Relaxed crystal structures

ThFe4B (P6/mmm), relaxed in r2SCAN:
{"group": "P6/mmm", "cell": {"a": 5.159, "c": 7.191}, "sites": [["Th", "1a", 0, 0, 0], ["Th", "1b", 0, 0, 0.5], ["Fe", "2c", "1/3", "2/3", 0], ["Fe", "6i", 0.5, 0, 0.2841], ["B", "2d", "1/3", "2/3", 0.5]]}
